Relaxed structures: In0.0625Al0.125Ga0.8125N/AlN on AlN(0001)

Each layer is strained to the substrate's lattice, and an alloy is one quasirandom cell.

Bulk In0.0625Al0.125Ga0.8125N, strained in its (0001) plane (2 Al, 13 Ga, 1 In and 16 N atoms), relaxed in r2SCAN+rVV10:
32
Lattice="6.204 0 0 -3.102 5.3728 0 0 0 10.5439" pbc="T T T"
N 1.513 0.914 0.649
N 4.688 0.924 0.697
N -0.01 3.539 0.693
N 3.112 3.58 0.673
Al 0.006 1.79 1.338
Ga 3.093 1.785 1.335
Ga 1.549 4.476 1.34
Ga -1.549 4.488 1.35
N 0.012 1.824 3.223
N 3.092 1.786 3.263
N -1.518 4.47 3.285
N 1.519 4.458 3.296
Ga 4.662 0.91 3.921
Al -0.01 3.567 3.911
Ga 3.112 3.578 3.938
Ga 1.544 0.899 3.959
N 4.655 0.993 5.843
N -0.086 3.528 5.778
N 1.549 0.896 5.916
N 3.183 3.534 5.857
Ga -0.009 1.804 6.578
Ga 3.111 1.793 6.589
Ga -1.541 4.463 6.575
In 1.534 4.472 6.656
N -0.004 1.798 8.538
N -1.543 4.472 8.542
N 3.109 1.79 8.554
N 1.548 4.479 8.747
Ga 1.548 0.896 9.233
Ga 4.659 0.922 9.298
Ga -0.021 3.567 9.301
Ga 3.126 3.572 9.283

A superlattice of the two layers (28 Al, 19 Ga, 1 In and 48 N atoms), relaxed in r2SCAN:
96
Lattice="6.204 0 0 -3.102 5.3728 0 0 0 30.7264" pbc="T T T"
N 3.099 3.585 0.649
N 1.513 0.914 0.659
N 4.687 0.912 0.67
N -0.001 3.543 0.661
Al 0.002 1.792 1.316
Ga 3.097 1.788 1.318
Ga -1.55 4.48 1.326
Ga 1.546 4.476 1.337
N 0.006 1.826 3.217
N 3.093 1.788 3.259
N -1.52 4.467 3.278
N 1.516 4.458 3.303
Ga 1.541 0.899 3.937
Ga 4.66 0.911 3.91
Al -0.013 3.567 3.901
Ga 3.111 3.578 3.927
N 4.653 0.992 5.845
N -0.088 3.527 5.78
N 1.549 0.896 5.913
N 3.182 3.533 5.86
Ga -0.009 1.802 6.568
Ga 3.109 1.792 6.582
Ga -1.543 4.465 6.565
In 1.532 4.471 6.647
N -0.002 1.797 8.545
N 3.107 1.79 8.563
N -1.544 4.474 8.55
N 1.548 4.479 8.753
Ga 1.548 0.896 9.237
Ga 4.66 0.923 9.294
Ga -0.021 3.566 9.296
Ga 3.127 3.573 9.282
N 1.514 0.914 11.217
N -0.009 3.537 11.246
N 3.115 3.58 11.229
N 4.691 0.926 11.252
Al 0.005 1.793 11.89
Ga 3.098 1.787 11.885
Ga -1.546 4.483 11.901
Ga 1.549 4.477 11.873
N 0.005 1.831 13.792
N 3.101 1.79 13.828
N 1.518 4.458 13.839
N -1.515 4.461 13.854
Ga 1.545 0.9 14.494
Ga 4.663 0.898 14.481
Al 0.003 3.575 14.476
Ga 3.101 3.584 14.492
N 1.551 0.897 16.448
N 4.657 0.897 16.442
N 0.002 3.578 16.384
N 3.103 3.581 16.449
Al 0.001 1.798 17.029
Al 3.104 1.791 17.035
Al -1.543 4.473 17.022
Al 1.546 4.474 17.022
N 0.001 1.795 18.919
N 3.104 1.79 18.922
N -1.546 4.476 18.915
N 1.548 4.476 18.915
Al 1.552 0.895 19.52
Al 4.654 0.895 19.521
Al 0.001 3.583 19.527
Al 3.103 3.583 19.518
N 1.551 0.895 21.41
N 4.654 0.895 21.411
N 0.001 3.582 21.414
N 3.103 3.583 21.409
Al 0.001 1.79 22.015
Al 3.103 1.791 22.013
Al -1.551 4.477 22.016
Al 1.552 4.477 22.016
N 0 1.791 23.905
N 3.102 1.791 23.904
N -1.551 4.477 23.905
N 1.552 4.477 23.905
Al 1.551 0.896 24.51
Al 4.653 0.895 24.509
Al 0 3.582 24.508
Al 3.102 3.582 24.511
N 1.552 0.895 26.4
N 4.652 0.895 26.399
N 0 3.582 26.398
N 3.101 3.582 26.402
Al -0.001 1.791 27.001
Al 3.102 1.79 27.007
Al -1.55 4.477 27.005
Al 1.55 4.478 27.005
N -0.002 1.791 28.888
N 3.102 1.789 28.899
N -1.55 4.478 28.896
N 1.548 4.479 28.897
Al 1.546 0.897 29.498
Al 4.656 0.896 29.502
Al -0.001 3.579 29.499
Al 3.101 3.583 29.493

A superlattice of the two layers (27 Al, 19 Ga, 2 In and 48 N atoms), relaxed in r2SCAN:
96
Lattice="6.204 0 0 -3.102 5.3728 0 0 0 30.7264" pbc="T T T"
N 0.007 1.826 0.632
N 3.093 1.787 0.614
N -1.518 4.468 0.632
N 1.517 4.458 0.657
Ga 1.549 0.895 1.317
Ga 4.653 0.909 1.288
Al -0.013 3.576 1.277
Ga 3.113 3.577 1.29
N 4.65 0.994 3.215
N -0.088 3.534 3.15
N 3.184 3.534 3.219
N 1.55 0.896 3.285
Ga -0.009 1.806 3.928
Ga 3.108 1.796 3.946
Ga -1.544 4.465 3.932
In 1.536 4.473 4.01
N -0.005 1.799 5.898
N 3.107 1.793 5.918
N -1.546 4.473 5.907
N 1.547 4.48 6.108
Ga 1.546 0.898 6.58
Ga 4.658 0.923 6.643
Ga -0.021 3.568 6.646
Ga 3.124 3.574 6.633
N 1.512 0.916 8.546
N 4.689 0.924 8.595
N -0.01 3.539 8.591
N 3.111 3.58 8.574
Al 0.006 1.79 9.221
Ga 3.092 1.785 9.218
Ga -1.548 4.489 9.23
Ga 1.547 4.477 9.222
N 0.012 1.824 11.112
N 3.091 1.784 11.152
N -1.517 4.471 11.172
N 1.518 4.458 11.188
Ga 1.543 0.898 11.836
Ga 4.663 0.911 11.794
Al -0.011 3.566 11.785
Ga 3.114 3.577 11.804
N 4.656 0.996 13.724
N -0.092 3.522 13.659
N 3.188 3.53 13.731
N 1.549 0.895 13.802
Ga -0.008 1.801 14.457
Ga 3.11 1.793 14.462
Ga -1.543 4.462 14.45
In 1.534 4.469 14.5
N -0.002 1.795 16.438
N 3.108 1.791 16.441
N -1.545 4.47 16.434
N 1.551 4.475 16.612
Al 1.553 0.893 17.032
Al 4.655 0.912 17.081
Al -0.013 3.572 17.087
Al 3.12 3.572 17.079
N 1.552 0.894 18.93
N 4.655 0.907 18.961
N -0.01 3.575 18.965
N 3.115 3.575 18.96
Al 1.553 4.477 19.535
Al 0.004 1.788 19.558
Al 3.101 1.789 19.556
Al -1.55 4.48 19.559
N 0.004 1.788 21.438
N 3.1 1.789 21.437
N -1.55 4.48 21.439
N 1.552 4.477 21.425
Al 1.552 0.895 22.042
Al 4.654 0.893 22.031
Al 0.003 3.582 22.03
Al 3.101 3.582 22.031
N 1.552 0.895 23.922
N 4.653 0.895 23.914
N 0.001 3.582 23.913
N 3.102 3.581 23.914
Al -0.001 1.791 24.514
Al 3.104 1.791 24.516
Al -1.551 4.476 24.514
Al 1.551 4.477 24.513
N -0.001 1.791 26.396
N 3.103 1.792 26.4
N -1.551 4.476 26.396
N 1.551 4.478 26.396
Al 1.55 0.895 26.993
Al 4.654 0.894 27
Al 0.001 3.582 26.996
Al 3.101 3.584 27
N 1.549 0.895 28.873
N 4.655 0.893 28.884
N 0.001 3.583 28.877
N 3.1 3.585 28.884
Al 0.003 1.793 29.477
Al 3.098 1.79 29.467
Al -1.549 4.48 29.476
Al 1.548 4.476 29.49
